Relaxed structures: amorphous Hf70Al24Ti6 oxide

A learned potential made each cell by melting and quenching, and DFT then relaxed it at 0 K.

A cell of the glass, with its volume free (Al8Hf24O64Ti2), relaxed in r2SCAN+rVV10:
98
Lattice="10.6123 0 0 0 10.6123 0 0 0 10.6123" pbc="T T T"
O 4.468 1.002 0.076
O 6.673 2.632 0.102
Al 0.041 4.212 0.303
O 8.882 4.226 0.316
O 6.647 5.477 0.283
O 10.576 5.957 0.744
Hf 2.819 1.923 0.882
Hf 0.34 10.028 1.053
O 1.095 3.224 1.256
Hf 5.786 3.919 1.275
O 8.868 9.415 1.277
Hf 8.403 5.93 1.357
O 3.181 6.443 1.407
Al 1.426 6.943 1.355
O 3.952 3.408 1.81
O 4.89 9.529 1.757
Hf 4.886 7.453 1.953
O 1.486 8.574 2.144
O 0.049 1.036 2.2
O 6.897 7.308 2.369
O 2.942 0.853 2.601
O 7.345 4.53 2.666
O 5.058 5.51 2.82
Al 0.504 2.736 2.928
O 1.269 5.828 2.855
O 9.373 6.869 2.851
Hf 3.032 4.909 3.051
Hf 8.3 8.554 3.152
O 8.294 1.909 3.298
O 9.947 3.996 3.414
O 10.233 9.331 3.544
Hf 4.319 10.264 3.578
O 2.092 3.246 3.703
O 4.325 8.133 3.81
Al 1.268 8.741 3.939
Hf 9.538 0.552 3.983
O 7.633 10.195 4.009
Ti 6.346 5.33 4.211
Hf 10.345 5.819 4.241
O 4.464 1.506 4.538
Hf 8.238 3.342 4.542
O 2.423 9.979 4.546
O 0.4 1.759 4.581
Hf 2.405 1.494 4.741
O 6.203 3.717 4.924
O 3.322 5.561 4.885
O 8.276 5.458 5.031
O 0.99 7.328 4.96
O 8.206 8.076 5.27
O 5.407 9.866 5.357
O 6.012 6.411 5.636
Hf 4.854 8.01 5.821
O 9.53 10.466 5.928
O 0.282 4.955 5.955
O 7.04 1.354 6.071
Hf 7.42 9.915 6.093
O 9.12 2.844 6.265
Hf 2.05 5.998 6.362
Hf 5.099 2.154 6.484
O 2.993 1.545 6.63
Hf 7.799 6.786 6.846
O 3.209 7.746 6.793
O 6.437 8.392 7.186
O 4.56 3.814 7.275
Al 8.113 1.88 7.458
O 2.062 4.298 7.464
Hf 0.077 3.592 7.556
O 0.646 1.59 7.834
O 0.947 7.001 7.837
Hf 10.387 10.444 7.754
O 1.63 9.737 7.886
O 8.245 0.129 8.033
O 8.954 5.394 8.02
O 9.006 8.112 8.106
O 4.845 0.964 8.151
O 6.669 2.59 8.257
O 6.526 5.797 8.307
Hf 2.815 0.785 8.578
Al 3.456 4.117 8.609
O 9.085 2.815 8.723
Hf 2.479 8.058 8.75
O 3.535 6.194 8.804
Hf 10.204 6.606 9.236
Hf 7.624 4.107 9.27
O 0.419 4.648 9.291
O 3.674 9.537 9.368
O 2.801 2.655 9.475
Al 5.9 1.425 9.577
Ti 5.253 6.154 9.554
Hf 8.241 9.242 9.842
O 10.05 10.074 9.775
O 4.71 4.418 10.028
O 6.538 10.333 10.032
O 1.168 7.83 10.315
O 8.53 7.265 10.416
O 5.261 7.804 10.529
O 1.732 0.431 10.587
Al 4.93 9.769 10.592

A cell of the glass, with its volume free (Al8Hf24O64Ti2), relaxed in r2SCAN+rVV10:
98
Lattice="10.3276 0 0 0 10.3276 0 0 0 10.3276" pbc="T T T"
O 1.644 0.201 0.022
O 2.687 2.613 0.017
Hf 4.242 7.004 0.056
Hf 9.544 4.472 0.258
O 4.923 8.821 0.595
O 7.447 9.24 0.644
O 5.691 3.691 0.67
Hf 8.797 0.681 1.039
O 3.466 5.119 0.978
Hf 5.669 1.723 1.203
O 10.183 2.312 1.2
O 5.754 6.564 1.219
O 9.87 9.192 1.183
O 1.04 4.588 1.311
Hf 1.679 8.963 1.35
O 2.993 7.433 1.684
Al 4.515 4.197 2.14
O 7.425 1.811 2.205
O 8.845 4.372 2.197
O 8.121 7.247 2.238
Hf 6.097 8.358 2.267
O 4.268 2.458 2.443
O 2.698 10.219 2.367
O 0.528 7.411 2.495
Hf 1.906 5.964 2.555
O 5.483 0.17 2.666
Ti 10.296 3.164 2.981
O 9.295 0.496 3.088
Hf 7.497 5.517 3.078
Hf 9.418 8.706 3.341
O 5.693 4.749 3.369
O 3.21 4.625 3.499
O 1.42 2.188 3.57
O 7.444 9.201 3.559
Hf 3.782 0.824 3.658
O 5.392 7.293 3.807
Hf 7.251 0.883 4.029
O 0.75 4.648 3.978
O 0.797 9.669 4.18
O 9.238 2.695 4.404
O 2.16 6.861 4.529
Hf 4.27 5.916 4.74
Al 2.219 3.46 4.835
O 8.401 5.354 4.845
O 3.376 9.5 4.894
Hf 0.016 1.044 5.07
O 3.665 2.408 5.076
O 5.511 0.554 5.214
O 6.84 2.698 5.153
O 9.711 7.737 5.226
O 8.504 0.174 5.478
Hf 0.309 5.892 5.549
Hf 1.694 8.59 5.632
O 1.194 2.464 5.982
O 2.498 4.814 6.09
Hf 5.226 2.366 6.343
Hf 8.137 3.818 6.278
O 5.1 4.814 6.272
O 4.267 7.2 6.348
O 6.686 8.402 6.272
Hf 4.649 9.342 6.453
O 0.24 9.936 6.666
O 10.07 4.545 6.863
Hf 8.54 9.068 6.945
O 1.091 7.085 7.06
O 9.211 2.23 7.184
O 2.655 9.336 7.296
Hf 6.072 6.827 7.382
Al 0.499 2.98 7.518
Al 3.64 4.931 7.505
O 7.444 5.326 7.537
O 4.648 0.766 7.568
O 6.732 2.851 7.788
O 7.51 0.085 7.968
O 3.966 3.213 7.993
O 1.646 1.505 8.279
O 4.941 8.384 8.402
Hf 1.102 9.743 8.549
Al 8.16 1.691 8.589
O 9.731 8.57 8.686
O 5.028 5.674 8.817
Al 1.232 6.753 8.769
O 7.341 7.846 8.751
Ti 3.458 1.684 8.872
O 2.497 5.483 8.883
O 0.67 3.567 9.269
Hf 6.658 4.364 9.311
Hf 6.115 9.7 9.436
O 9.698 0.946 9.478
O 8.371 3.284 9.543
O 1.98 8.099 9.669
O 10.262 6.278 9.856
O 4.647 0.824 10.033
O 7.14 1.205 10.105
Al 0.943 1.852 10.096
Al 2.227 4.305 10.265
O 7.88 5.667 10.305
Hf 8.664 7.623 10.266

A cell of the glass, with its volume free (Al8Hf24O64Ti2), relaxed in r2SCAN+rVV10:
98
Lattice="10.5176 0 0 0 10.5176 0 0 0 10.5176" pbc="T T T"
O 3.172 5.853 0.014
Hf 9.884 7.954 0.325
O 6.096 10.401 0.444
Hf 8.317 0.396 0.555
O 0.542 5.537 0.796
O 1.471 10.392 0.9
Hf 0.883 1.804 0.999
O 3.34 8.284 1.208
O 2.219 3.392 1.284
O 7.845 4.398 1.259
O 8.407 9.11 1.392
O 5.067 2.452 1.525
O 8.61 6.74 1.516
Hf 2.057 6.655 1.667
Al 5.707 0.795 1.939
O 7.397 1.622 1.982
Al 3.808 3.638 2.017
O 0.662 8.101 1.976
O 5.168 4.836 2.103
O 9.827 0.775 2.201
O 10.333 3.267 2.255
O 4.084 0.258 2.428
Hf 6.614 3.472 2.507
Hf 9.374 5.146 2.545
O 2.887 5.125 2.841
O 5.716 7.368 2.94
Hf 7.737 8.127 3.032
Hf 4.279 8.86 3.026
Hf 0.692 9.882 2.968
O 6.357 9.867 3.026
O 1.597 1.427 3.073
Al 9.22 2.027 3.478
O 0.567 5.708 3.542
Hf 1.413 3.612 3.595
O 3.366 2.998 3.69
O 8.304 3.603 3.704
O 3.073 7.282 3.696
O 9.575 8.883 3.75
Hf 4.666 5.861 3.807
O 8.175 6.232 3.941
O 2.464 9.658 3.917
Hf 3.324 1.03 4.155
O 5.413 1.654 4.161
O 5.936 4.263 4.431
O 8.407 0.777 4.543
O 10.479 2.549 4.709
Hf 6.472 0.095 5.007
O 4.823 9.363 5.072
Hf 1.753 6.402 5.194
O 7.617 8.876 5.18
Al 9.26 9.868 5.207
O 0.467 10.26 5.271
O 5.821 6.767 5.493
Al 5.508 2.876 5.567
O 1.422 4.423 5.556
Hf 7.364 5.439 5.615
O 3.616 5.709 5.734
O 3.095 0.566 6.275
O 6.524 1.623 6.367
O 3.935 2.995 6.358
O 0.34 7.047 6.431
O 2.68 8.138 6.354
Ti 1.806 9.797 6.429
O 9.043 4.677 6.467
Hf 0.034 3.241 6.573
Hf 4.63 7.84 6.716
O 6.111 4.144 6.872
Al 7.71 8.582 6.939
O 7.949 6.878 7.048
O 9.024 9.751 7.037
Al 4.246 4.673 7.13
O 1.053 1.745 7.392
O 9.032 2.152 7.444
O 6.147 9.197 7.479
Hf 9.759 6.102 7.727
O 4.646 6.219 7.99
Hf 3.079 1.989 8.054
Hf 7.136 2.619 8.106
O 1.241 9.853 8.173
O 0.443 4.599 8.342
Hf 9.986 0.562 8.382
O 3.209 4.051 8.46
O 5.235 1.915 8.616
O 7.533 0.828 9.113
O 7.618 4.306 9.133
O 4.224 8.439 9.122
Hf 5.516 10.47 9.097
O 3.505 0.327 9.213
O 8.986 6.71 9.498
O 1.782 2.373 9.704
Al 4.5 6.73 9.683
O 9.496 9.619 9.768
Hf 1.791 4.414 9.894
O 1.188 7.75 9.921
Hf 2.464 9.251 10.038
O 9.82 1.588 10.202
Ti 7.621 5.631 10.357
O 6.095 6.497 10.353

A cell of the glass, with its volume free (Al8Hf24O64Ti2), relaxed in r2SCAN+rVV10:
98
Lattice="10.5649 0 0 0 10.5649 0 0 0 10.5649" pbc="T T T"
Hf 7.461 6.215 0.023
O 5.527 6.908 0.044
Hf 7.548 10.177 0.045
O 1.541 0.766 0.086
O 1.882 3.686 0.135
O 3.248 9.514 0.196
O 7.498 1.555 0.42
O 8.66 4.494 0.512
Al 2.654 5.362 0.452
O 0.77 8.757 0.454
O 0.868 5.88 0.708
O 5.611 9.805 1.031
O 4.289 1.984 1.173
Hf 4.302 7.924 1.245
Al 1.862 9.934 1.325
Hf 8.753 2.676 1.437
O 8.737 6.949 1.489
Hf 1.253 2.242 1.55
O 3.74 5.849 1.815
Hf 0.056 7.401 1.821
O 10.053 0.988 1.899
O 6.645 5.499 1.863
O 7.91 9.877 2.041
O 10.493 3.477 2.403
O 2.484 8.535 2.449
O 2.216 0.673 2.489
Al 5.13 5.169 2.676
Al 8.252 5.589 2.732
O 5.54 8.089 2.827
O 2.382 3.206 3.041
Ti 6.198 10.038 2.974
Al 9.334 10.384 2.997
O 8.058 3.775 3.13
Hf 3.985 1.798 3.164
O 6.242 1.329 3.297
O 10.198 5.939 3.327
O 10.073 8.773 3.295
O 5.146 3.599 3.537
O 4.361 10.36 3.457
Al 3.051 9.287 3.996
Hf 0.811 4.221 4.069
O 7.811 6.567 4.181
O 8.722 0.898 4.287
O 5.021 5.881 4.297
Hf 7.053 2.779 4.552
O 6.94 9.422 4.64
Hf 6.034 7.525 4.757
Hf 9.642 7.127 5.031
O 4.007 8.198 4.99
O 2.405 4.997 5.11
O 2.024 10.19 5.086
O 4.108 2.156 5.244
O 0.617 2.688 5.279
O 1.017 7.603 5.362
Hf 4.302 4.355 5.481
O 10.508 5.336 5.812
O 8.601 3.328 5.856
O 6.34 4.247 5.947
Hf 8.138 0.025 6.002
O 9.553 9.02 6.064
O 6.678 1.455 6.281
Hf 0.963 9.393 6.445
Ti 10.16 2.731 6.726
Hf 1.701 6.152 6.669
Al 4.103 8.281 6.727
O 8.485 6.75 6.761
O 5.818 7.648 6.81
O 4.691 10.034 6.891
Hf 4.779 1.437 6.961
O 3.788 5.995 6.998
O 9.685 0.971 7.143
Hf 7.905 4.873 7.163
O 2.44 8.115 7.236
O 4.108 3.453 7.325
O 7.534 9.43 7.515
O 1.007 2.468 8.113
Al 5.897 9.216 8.079
O 9.338 3.894 8.164
O 0.36 7.864 8.223
Hf 8.94 8.092 8.322
O 1.453 10.25 8.267
O 1.415 5.052 8.387
O 6.638 5.374 8.719
O 4.408 8.324 8.66
O 3.731 1.513 8.807
Hf 2.741 3.346 8.786
Hf 4.77 6.233 8.814
O 6.007 0.077 9.207
Hf 0.131 0.924 9.209
O 9.17 6.276 9.338
Hf 2.045 8.497 9.268
O 9.286 10.062 9.504
Hf 10.385 4.624 9.834
O 3.91 4.703 9.774
O 7.472 8.191 9.764
O 2.97 6.954 10.177
Hf 4.441 0.575 10.439
O 10.172 2.573 10.436

A cell of the glass, with its volume free (Al8Hf24O64Ti2), relaxed in r2SCAN+rVV10:
98
Lattice="10.4524 0 0 0 10.4524 0 0 0 10.4524" pbc="T T T"
O 1.837 0.423 0.265
O 4.453 0.545 0.34
O 6.28 5.761 0.447
Al 7.887 9.868 0.413
Hf 6.118 1.962 0.632
O 6.447 8.767 0.586
Ti 0.978 3.89 0.844
O 9.676 7.246 0.804
O 9.574 4.175 1.002
O 1.398 5.664 0.976
O 9.609 10.121 0.963
O 3.901 5.592 1.301
Hf 3.173 9.82 1.494
O 7.183 3.622 1.585
O 1.677 8.325 1.784
O 7.267 0.287 2.005
O 4.258 8.023 2.022
O 4.86 2.886 2.161
Hf 5.561 4.879 2.179
Hf 10.088 8.588 2.192
O 1.377 3.048 2.306
Al 8.754 3.623 2.432
Hf 2.673 6.721 2.539
Hf 6.126 8.752 2.619
O 9.357 2.023 2.664
O 4.836 10.395 2.69
O 2.49 0.67 2.945
O 8.155 8.216 2.929
Al 8.098 1.018 3.385
Hf 4.213 1.606 3.54
O 6.299 6.37 3.485
O 10.444 10.244 3.489
Hf 0.729 1.662 3.743
O 8.407 4.64 3.779
O 1.673 5.386 3.771
O 4.352 4.884 3.914
O 0.019 7.654 4.058
O 6.856 2.071 4.17
Hf 8.464 6.767 4.425
O 2.989 7.538 4.427
Al 2.829 4.331 4.582
O 2.653 2.597 4.661
O 5.738 9.055 4.678
O 8.233 0.04 4.835
O 9.615 2.372 5.11
Al 5.564 5.574 5.091
O 4.615 1.038 5.421
Al 4.309 8.259 5.385
Hf 10.206 9.487 5.372
Hf 7.762 3.5 5.491
Hf 1.237 6.539 5.536
O 1.121 0.698 5.62
O 9.83 5.825 5.672
Hf 6.518 0.319 5.832
O 7.307 5.756 5.784
O 8.63 8.268 5.838
O 5.726 4.009 6.017
O 2.732 5.171 6.108
O 5.094 6.878 6.188
O 1.115 8.313 6.48
Hf 2.913 1.212 6.556
O 3.557 9.29 6.579
O 6.998 2.002 6.899
Hf 10.106 2.031 7.118
O 1.395 2.884 7.143
O 8.986 3.787 7.129
O 9.661 10.3 7.238
Al 9.498 5.486 7.426
O 6.761 9.537 7.413
Ti 6.655 6.601 7.478
O 3.695 2.811 7.623
Al 8.462 8.92 7.633
O 0.811 5.812 7.661
O 8.392 7.066 7.879
Hf 5.713 3.314 8.045
Hf 2.486 4.543 8.021
Hf 2.436 8.699 8.136
O 1.923 0.296 8.211
O 4.452 0.594 8.21
O 6.912 5.047 8.333
O 4.416 5.058 8.613
O 5.724 7.584 8.741
O 10.002 1.82 9.116
O 2.558 6.614 9.104
O 0.733 8.53 9.18
Hf 5.561 9.656 9.2
O 9.54 5.317 9.25
O 8.677 9.319 9.341
Hf 3.166 1.578 9.567
O 7.177 2.987 9.59
Hf 0.018 10.444 9.568
O 2.018 3.4 9.806
O 3.734 8.708 9.81
O 6.889 0.553 9.894
O 4.769 2.826 9.9
Hf 0.472 6.661 9.86
Hf 4.456 6.564 9.969
Hf 7.884 4.69 10.209

A cell of the glass, with its volume free (Al10Hf24O67Ti2), relaxed in r2SCAN+rVV10:
103
Lattice="10.7699 0 0 0 10.7699 0 0 0 10.7699" pbc="T T T"
Hf 5.842 6.877 0.092
Al 7.679 10.49 0.111
O 5.994 4.814 0.239
O 3.808 5.991 0.3
O 1.203 7.219 0.276
O 3.434 0.453 0.353
O 10.183 5.415 0.363
Hf 0.299 9.092 0.528
O 4.469 8.247 0.832
O 1.507 3.81 0.86
O 5.943 10.685 0.902
O 3.867 2.798 1.041
Al 2.829 7.382 0.959
O 9.456 7.979 1.095
Hf 2.104 1.819 1.404
Ti 10.52 3.737 1.427
O 2.159 9.059 1.518
O 6.421 2.314 1.604
O 8.411 0.454 1.697
Hf 3.308 4.646 1.68
O 8.625 4.308 1.897
O 0.064 1.959 1.987
Hf 4.166 9.887 1.956
Hf 6.633 4.21 2.059
Hf 9.233 6.258 2.138
O 7.077 6.56 2.176
O 0.023 10.031 2.477
O 2.705 6.474 2.551
Hf 6.749 0.484 2.832
O 2.296 0.456 2.948
O 4.879 4.659 2.946
O 0.083 5.068 2.884
O 5.927 9.293 2.952
O 4.785 0.829 3.138
O 2.427 3.135 3.147
Al 1.621 9.55 3.2
Hf 9.732 0.819 3.292
O 3.374 9.037 3.709
Hf 6.931 7.88 3.833
O 9.007 7.311 3.857
O 8.123 9.881 3.938
O 7.852 1.597 4.159
O 10.066 2.941 4.226
O 7.074 4.193 4.221
Hf 1.095 4.032 4.44
Hf 2.864 7.158 4.448
O 1.07 8.349 4.364
Hf 3.439 1.423 4.48
O 5.27 6.891 4.631
Al 8.394 3.171 4.807
O 3.136 5.057 4.919
Hf 5.196 4.725 5.04
O 1.111 6.033 5.198
O 1.66 1.995 5.262
O 4.428 2.897 5.329
O 9.996 0.472 5.416
Hf 10.332 7.337 5.435
O 7.046 8.409 5.848
Hf 8.31 10.09 5.881
O 9.343 5.779 6.026
O 4.144 0.579 6.209
O 3.478 7.16 6.489
O 8.817 3.115 6.559
O 0.677 3.923 6.608
O 6.168 5.451 6.731
O 9.641 8.87 6.74
Hf 0.402 1.623 6.757
Hf 5.466 7.399 6.86
O 7.018 0.328 7.042
Al 9.811 4.539 7.094
Hf 2.23 5.608 7.075
O 0.972 7.523 7.172
O 6.066 2.819 7.312
Hf 4.04 2.468 7.421
O 3.883 4.487 7.432
Al 5.285 10.643 7.381
O 1.085 10.57 7.462
O 5.156 9.039 7.82
O 2.119 1.984 8.029
Ti 0.335 8.887 8.025
Hf 7.731 2.065 8.086
O 9.777 1.529 8.351
Hf 5.771 4.609 8.644
O 4.435 0.707 8.736
O 9.974 5.122 8.714
O 1.799 5.654 8.92
O 5.531 6.641 8.901
O 7.627 3.859 9.038
Hf 2.398 0.311 9.152
O 4.692 3.075 9.369
O 10.157 7.826 9.374
O 1.469 9.345 9.56
O 7.182 1.114 9.8
Al 0.404 6.166 9.794
Al 8.881 4.643 10.032
Al 10.089 1.349 10.103
O 7.919 6.215 10.321
Al 8.644 7.78 10.272
O 7.248 8.778 10.426
O 9.553 10.414 10.383
O 1.06 1.122 10.464
O 9.607 2.983 10.633
Hf 5.21 1.663 10.768
